Relaxed structures: Ag2Ga with Cu on 4 of 18 Ag sites

The cell and atoms relaxed within their starting symmetry. The learned potential PET-MAD chose the sites of any additives.

The crystal (Ag14Cu4Ga9), relaxed in r2SCAN:
{"group": "Cm", "cell": {"a": 9.477, "b": 13.154, "c": 8.142, "beta": 122.55}, "sites": [["Ag", "2a", 0.0549, 0, 0.4135], ["Ag", "2a", 0.1141, 0, 0.8059], ["Ag", "2a", 0.2077, 0.5, 0.0731], ["Ag", "2a", 0.2637, 0.5, 0.4579], ["Ag", "4b", 0.0584, 0.3202, 0.3784], ["Ag", "4b", 0.1069, 0.3487, 0.7615], ["Ag", "4b", 0.2268, 0.1821, 0.0478], ["Ag", "4b", 0.3942, 0.319, 0.7102], ["Ag", "4b", 0.455, 0.3481, 0.1066], ["Cu", "2a", 0.3782, 0, 0.74], ["Cu", "2a", 0.434, 0, 0.1348], ["Cu", "4b", 0.284, 0.15, 0.4355], ["Ga", "2a", 0.1814, 0, 0.1796], ["Ga", "2a", 0.3339, 0.5, 0.8327], ["Ga", "2a", 0.4832, 0, 0.4944], ["Ga", "4b", 0.178, 0.1637, 0.6603], ["Ga", "4b", 0.331, 0.3261, 0.3367], ["Ga", "4b", 0.4902, 0.156, 0.9971]]}
